Relaxed surfaces of Sc4AsTe3 (Cmmm)

Miller indices refer to the conventional cell with roughly a = 8.3 Å, b = 11.6 Å, c = 4.1 Å. A slab's termination, or an adsorbate's site, needn't be the most stable one. Unless it was free, the lattice is the bulk crystal's, which may come from another functional.

A (201) slab (4 As, 16 Sc and 12 Te atoms), relaxed in r2SCAN:
32
Lattice="8.1989 0 0 -0.0239 8.1988 0 0 0 23.9501" pbc="T T F"
Te 5.096 1.003 7.283
Te 0.988 5.099 7.283
Te 1.01 1.013 7.533
As 5.115 5.13 7.518
Sc 6.965 3.206 7.87
Sc 3.186 6.974 7.87
Sc 6.996 7.016 7.855
Sc 3.206 3.215 7.98
Sc 5.012 1.248 10.244
Sc 1.234 5.015 10.244
Sc 4.976 4.99 10.263
Sc 1.184 1.188 10.583
As 3.078 3.087 10.62
Te 7.185 7.206 10.636
Te 7.209 3.132 10.689
Te 3.111 7.218 10.689
As 1.092 1.095 13.33
Te 5.16 1.05 13.261
Te 1.035 5.163 13.261
Te 5.16 5.175 13.314
Sc 2.986 2.995 13.367
Sc 7.357 2.934 13.706
Sc 2.913 7.366 13.706
Sc 7.369 7.391 13.687
Sc 0.964 0.967 15.97
Sc 5.404 0.976 16.081
Sc 0.96 5.407 16.081
Sc 5.349 5.365 16.095
Te 3.16 3.169 16.417
As 7.23 7.251 16.432
Te 7.273 3.18 16.667
Te 3.158 7.283 16.667

A (201) slab with Sc4Te6 beyond the crystal's formula (6 As, 28 Sc and 24 Te atoms), relaxed in r2SCAN:
58
Lattice="11.578 0 0 0 11.6119 0 0 0 23.9501" pbc="T T F"
Te 10.268 2.992 7.341
Te 4.352 2.89 7.422
Te 10.132 8.688 7.416
Te 4.456 8.827 7.395
As 7.326 0.067 7.637
Te 7.19 5.795 7.601
Te 1.463 11.467 7.61
Sc 7.241 8.992 7.827
Sc 10.024 0.012 7.862
Sc 1.568 2.573 7.917
Sc 7.258 2.767 7.863
Sc 4.58 0.02 7.973
Sc 9.918 5.857 8.024
Sc 10.212 3.166 10.341
Te 4.346 5.807 10.332
Sc 4.374 8.91 10.276
Sc 7.064 0.024 10.369
Sc 4.417 2.706 10.42
Sc 10.198 8.496 10.373
Te 1.496 8.674 10.479
As 4.374 0.006 10.603
Te 10.177 0.019 10.631
Sc 7.429 5.803 10.606
As 10.189 5.827 10.627
Te 7.284 8.726 10.64
Sc 1.669 11.581 10.624
Te 1.516 2.915 10.697
Te 7.317 2.9 10.66
Sc 1.319 5.834 10.806
Sc 4.587 5.778 13.144
Sc 4.237 0.031 13.326
Te 10.2 2.886 13.31
As 7.295 5.785 13.323
Sc 10.055 5.809 13.344
Te 4.39 8.697 13.254
Te 10.167 8.712 13.291
As 1.533 11.606 13.347
Te 7.307 11.593 13.319
Te 4.41 2.938 13.471
Sc 1.489 8.906 13.53
Sc 7.286 3.116 13.577
Te 1.56 5.805 13.619
Sc 7.272 8.446 13.61
Sc 10.421 11.588 13.581
Sc 1.532 2.702 13.674
Sc 7.566 5.755 15.926
Sc 4.338 9.038 16.033
Sc 1.326 11.591 15.977
Sc 10.244 2.62 16.123
Sc 10.226 8.845 16.087
Sc 7.46 11.6 16.088
Te 4.443 0.144 16.34
Te 10.295 5.817 16.349
As 10.158 11.544 16.313
Te 7.352 2.924 16.534
Te 1.554 8.722 16.528
Te 1.45 2.785 16.555
Te 7.216 8.62 16.609

A (201) slab with AsSc2Te3 beyond the crystal's formula (8 As, 30 Sc and 24 Te atoms), relaxed in r2SCAN:
62
Lattice="8.1989 0 0 0.0479 16.3977 0 0 0 23.9501" pbc="T T F"
Te 1.047 11.311 7.297
Te 1.036 3.045 7.406
Te 5.133 7.216 7.411
Te 5.166 15.358 7.385
Te 1.04 15.342 7.544
Te 1.173 7.307 7.563
As 5.196 11.266 7.589
As 5.014 2.96 7.664
Sc 7.093 9.309 7.848
Sc 3.124 1.091 7.875
Sc 6.985 1.22 7.865
Sc 3.19 4.994 7.938
Sc 3.241 9.402 7.869
Sc 7.057 13.185 7.899
Sc 3.243 13.186 8.015
Sc 1.213 3.233 10.339
Sc 5.034 3.196 10.33
Sc 5.052 6.983 10.325
Sc 1.277 11.404 10.276
Sc 5.006 11.432 10.322
Sc 5.042 15.153 10.427
Te 7.226 5.099 10.499
Te 7.201 0.982 10.635
As 3.123 5.115 10.572
Sc 1.189 7.016 10.564
Te 7.236 9.219 10.627
Sc 1.221 15.209 10.627
Te 3.107 0.988 10.681
Te 3.151 9.201 10.687
As 3.116 13.317 10.652
Te 7.249 13.271 10.692
Te 1.087 3.028 13.269
Te 5.192 3.034 13.316
Sc 3.02 5.205 13.323
As 1.125 7.097 13.298
Te 5.191 7.144 13.258
Te 1.091 11.213 13.263
Te 5.205 11.195 13.323
Sc 3.053 13.398 13.386
As 1.119 15.299 13.378
Sc 7.399 5.261 13.523
Te 5.215 15.315 13.451
Sc 2.981 0.783 13.611
Sc 7.359 0.82 13.62
Sc 7.434 8.982 13.629
Sc 7.388 13.431 13.625
Sc 2.965 9.01 13.674
Sc 0.999 7.228 15.935
Sc 1.052 15.42 16.012
Sc 5.408 2.796 16.085
Sc 1.07 2.926 16.075
Sc 5.384 7.23 16.051
Sc 1.001 11.012 16.081
Sc 5.348 11.105 16.102
As 7.378 1.057 16.286
Te 3.202 5.072 16.406
As 7.245 9.149 16.361
Te 3.069 13.107 16.387
Te 3.158 0.972 16.544
Te 7.307 13.198 16.539
Te 7.275 5.056 16.565
Te 3.195 9.103 16.653

A (201) slab with Sc4Te6 beyond the crystal's formula (6 As, 28 Sc and 24 Te atoms), relaxed in r2SCAN:
58
Lattice="8.1989 0 0 -0.0479 16.3977 0 0 0 26.4757" pbc="T T F"
Te 1.08 5.007 7.142
Te 5.173 1.494 7.221
Te 1.107 0.713 7.476
Sc 7.587 2.811 7.68
Sc 2.823 2.863 7.828
Sc 1.21 5.046 10.068
Te 3.068 7.307 10.107
Te 7.188 11.31 10.119
Sc 4.995 1.172 10.191
Te 7.144 7.259 10.201
Te 3.077 15.308 10.189
Te 7.151 15.33 10.349
As 3.11 3.11 10.422
Te 7.155 3.15 10.431
Sc 4.944 5.129 10.44
As 3.064 11.313 10.39
Sc 1.172 1.125 10.488
Sc 4.981 9.431 10.494
Sc 4.983 13.163 10.554
Sc 1.136 9.408 10.665
Sc 1.151 13.177 10.66
Te 1.066 5.208 13.015
Sc 2.968 2.984 13.147
Sc 2.91 15.593 13.132
As 1.084 1.087 13.238
Te 5.183 1.087 13.238
Te 5.156 5.222 13.181
Sc 2.95 7.403 13.237
As 1.06 9.286 13.238
Te 5.159 9.286 13.238
Sc 2.947 11.173 13.208
Sc 7.369 11.169 13.239
Sc 7.409 2.979 13.343
Sc 7.371 7.399 13.268
Te 5.163 13.35 13.294
Sc 7.351 15.587 13.329
Te 1.054 13.364 13.46
Sc 0.969 5.395 15.816
Sc 0.984 9.164 15.811
Sc 5.336 5.408 15.921
Sc 0.996 1.049 15.987
Sc 5.338 9.141 15.981
Sc 5.375 13.443 16.036
Te 3.164 15.422 16.045
Te 3.168 3.241 16.126
As 7.254 7.258 16.086
As 7.209 15.462 16.053
Sc 5.372 1.002 16.285
Te 7.242 3.264 16.286
Te 3.174 11.313 16.275
Te 3.13 7.262 16.357
Te 7.251 11.265 16.369
Sc 0.91 13.526 16.407
Sc 7.496 15.709 18.647
Sc 2.732 15.761 18.796
Te 1.06 1.461 18.999
Te 5.194 0.68 19.255
Te 1.04 13.565 19.334

A (201) slab with Sc6Te6 beyond the crystal's formula (6 As, 30 Sc and 24 Te atoms), relaxed in r2SCAN:
60
Lattice="11.578 0 0 0 11.6119 0 0 0 23.9501" pbc="T T F"
Te 10.127 2.941 7.293
Te 4.306 2.987 7.417
Te 4.359 8.701 7.361
Te 10.098 8.701 7.372
As 7.257 0.039 7.572
Te 1.455 0.148 7.584
Te 7.312 5.801 7.563
Sc 9.983 0.006 7.847
Sc 7.218 8.995 7.844
Sc 7.213 2.703 7.89
Sc 4.487 5.862 7.939
Sc 4.509 0.029 7.98
Sc 1.414 3.011 7.974
Sc 10.221 5.801 8.025
Sc 7.026 0.009 10.317
Sc 10.219 3.16 10.289
Sc 1.237 5.772 10.303
Sc 10.221 8.49 10.302
Sc 4.392 8.991 10.285
Sc 4.419 2.711 10.45
Te 1.512 8.678 10.446
As 4.346 0.039 10.62
Te 10.16 0.016 10.628
Sc 7.456 5.805 10.646
As 10.138 5.821 10.619
Sc 1.646 11.582 10.592
Te 7.317 2.891 10.697
Te 4.395 5.808 10.684
Te 7.296 8.726 10.659
Te 1.52 2.892 10.752
Te 4.387 8.719 13.199
Te 10.188 2.886 13.291
Te 1.511 5.804 13.267
As 7.346 5.79 13.331
Sc 10.028 5.807 13.304
Te 10.167 8.721 13.253
As 1.56 11.573 13.33
Te 7.324 11.596 13.322
Sc 4.26 0.03 13.358
Te 4.394 2.933 13.504
Sc 1.488 8.901 13.5
Sc 7.263 3.122 13.648
Sc 4.669 5.84 13.647
Sc 10.458 11.602 13.634
Sc 1.514 2.621 13.665
Sc 7.265 8.452 13.661
Sc 7.263 5.811 15.925
Sc 1.419 5.75 16.011
Sc 4.492 8.601 15.976
Sc 1.397 11.582 15.97
Sc 10.266 2.617 16.106
Sc 10.271 8.908 16.06
Sc 7.501 11.606 16.103
Te 10.172 5.811 16.387
Te 4.451 11.463 16.366
As 10.227 11.573 16.378
Te 1.6 8.625 16.533
Te 1.547 2.911 16.589
Te 7.386 2.911 16.578
Te 7.357 8.671 16.657
